Relaxed surfaces of Pd2HfGa (Fm-3m)

Miller indices refer to the conventional cell with roughly a = 6.3 Å. A slab's termination, or an adsorbate's site, needn't be the most stable one. Unless it was free, the lattice is the bulk crystal's, which may come from another functional.

A (110) slab (7 Ga, 7 Hf and 14 Pd atoms), relaxed in r2SCAN:
28
Lattice="4.5081 0 0 0 6.3754 0 0 0 28.5242" pbc="T T F"
Hf 0 0 7.444
Ga 0 3.188 7.523
Pd 2.254 1.611 7.564
Pd 2.254 4.764 7.564
Ga 2.254 0 9.703
Pd 0 1.501 9.701
Hf 2.254 3.188 9.723
Pd 0 4.874 9.701
Hf 0 0 12.001
Pd 2.254 1.628 11.993
Ga 0 3.188 11.981
Pd 2.254 4.747 11.993
Ga 2.254 0 14.262
Pd 0 1.556 14.262
Hf 2.254 3.188 14.262
Pd 0 4.82 14.262
Hf 0 0 16.523
Pd 2.254 1.628 16.531
Ga 0 3.188 16.543
Pd 2.254 4.747 16.531
Ga 2.254 0 18.821
Pd 0 1.501 18.824
Hf 2.254 3.188 18.801
Pd 0 4.874 18.824
Pd 2.254 1.611 20.96
Ga 0 3.188 21.001
Pd 2.254 4.764 20.96
Hf 0 0 21.081

A (111) slab (8 Ga, 8 Hf and 16 Pd atoms), relaxed in r2SCAN with the first 14 atoms held:
32
Lattice="4.5081 0 0 0 7.8082 0 0 0 29.7233" pbc="T T F"
Pd 0 0 12.101
Pd 2.254 3.904 12.101
Hf 0 2.603 13.021
Hf 2.254 6.507 13.021
Pd 2.254 1.301 13.941
Pd 0 5.205 13.941
Ga 0 0 14.862
Ga 2.254 3.904 14.862
Pd 0 2.603 15.782
Pd 2.254 6.507 15.782
Hf 2.254 1.301 16.702
Hf 0 5.205 16.702
Pd 0 0 17.622
Pd 2.254 3.904 17.622
Ga 0 2.636 7.79
Pd 2.254 1.41 8.63
Pd 0 5.153 8.64
Hf 2.254 3.936 9.285
Hf 0 7.806 9.267
Pd 2.254 6.545 10.159
Pd 0 2.515 10.424
Ga 2.254 1.258 11.209
Ga 0 5.22 11.208
Ga 0 2.646 18.515
Ga 2.254 6.493 18.515
Pd 2.254 1.389 19.3
Pd 0 5.167 19.564
Hf 0 7.776 20.439
Hf 2.254 3.906 20.456
Pd 0 2.494 21.093
Pd 2.254 6.559 21.083
Ga 2.254 1.268 21.934

A (331) slab (14 Ga, 14 Hf and 28 Pd atoms), relaxed in r2SCAN with the first 22 atoms held:
56
Lattice="9.0161 0 0 2.254 9.8251 0 0 0 25.2383" pbc="T T F"
Pd 2.254 8.791 10.791
Pd 6.762 8.791 10.791
Hf 4.508 7.24 11.157
Hf 9.016 7.24 11.157
Pd 2.254 5.688 11.522
Pd 6.762 5.688 11.522
Ga 4.508 4.137 11.888
Ga 9.016 4.137 11.888
Pd 2.254 2.586 12.253
Pd 6.762 2.586 12.253
Hf 4.508 1.034 12.619
Hf 9.016 1.034 12.619
Pd 4.508 9.308 12.985
Pd 9.016 9.308 12.985
Ga 2.254 7.757 13.35
Ga 6.762 7.757 13.35
Pd 4.508 6.205 13.716
Pd 9.016 6.205 13.716
Hf 2.254 4.654 14.082
Hf 6.762 4.654 14.082
Pd 4.508 3.103 14.447
Pd 9.016 3.103 14.447
Ga 4.504 2.844 7.743
Pd 2.315 1.386 8.142
Pd 6.689 1.377 8.148
Hf 2.25 9.738 8.301
Hf 6.755 9.721 8.259
Pd 4.495 8.172 8.676
Pd 9.022 8.161 8.67
Ga 2.253 6.695 8.983
Ga 6.761 6.698 8.963
Pd 4.508 5.198 9.307
Pd 9.015 5.232 9.424
Hf 2.263 3.663 9.595
Hf 6.752 3.667 9.584
Pd 9.012 2.101 9.894
Pd 4.514 2.036 10.241
Ga 2.219 0.488 10.478
Ga 6.799 0.485 10.482
Ga 2.289 1.581 14.761
Ga 6.725 1.583 14.756
Pd 9.01 0.032 14.997
Pd 6.766 9.793 15.344
Hf 4.5 8.231 15.644
Hf 9.027 8.227 15.654
Pd 6.763 6.662 15.814
Pd 2.254 6.696 15.932
Ga 4.509 5.199 16.256
Ga 9.017 5.196 16.276
Pd 2.267 3.721 16.562
Pd 6.757 3.732 16.568
Hf 4.513 2.155 16.937
Hf 9.023 2.173 16.979
Pd 2.193 0.683 17.096
Pd 6.835 0.692 17.09
Ga 2.258 9.049 17.495

A (211) slab (8 Ga, 8 Hf and 16 Pd atoms), relaxed in r2SCAN with the first 16 atoms held:
32
Lattice="4.5081 0 0 0 11.0425 0 0 0 24.1096" pbc="T T F"
Pd 2.254 0.92 10.103
Hf 2.254 3.681 10.103
Pd 2.254 6.441 10.103
Ga 2.254 9.202 10.103
Hf 0 0 11.404
Pd 0 2.761 11.404
Ga 0 5.521 11.404
Pd 0 8.282 11.404
Ga 2.254 1.84 12.705
Pd 2.254 4.601 12.705
Hf 2.254 7.362 12.705
Pd 2.254 10.122 12.705
Pd 0 0.92 14.007
Hf 0 3.681 14.007
Pd 0 6.441 14.007
Ga 0 9.202 14.007
Hf 2.254 0.221 7.603
Pd 2.254 3.02 7.627
Ga 2.254 5.765 7.603
Pd 2.254 8.481 7.673
Ga 0 2.006 8.605
Pd 0 10.304 8.627
Hf 0 7.473 8.68
Pd 0 4.749 8.801
Pd 2.254 2.613 15.309
Hf 2.254 10.931 15.429
Ga 2.254 5.355 15.505
Pd 2.254 8.1 15.483
Pd 0 9.924 16.437
Ga 0 1.596 16.507
Pd 0 4.342 16.482
Hf 0 7.141 16.507
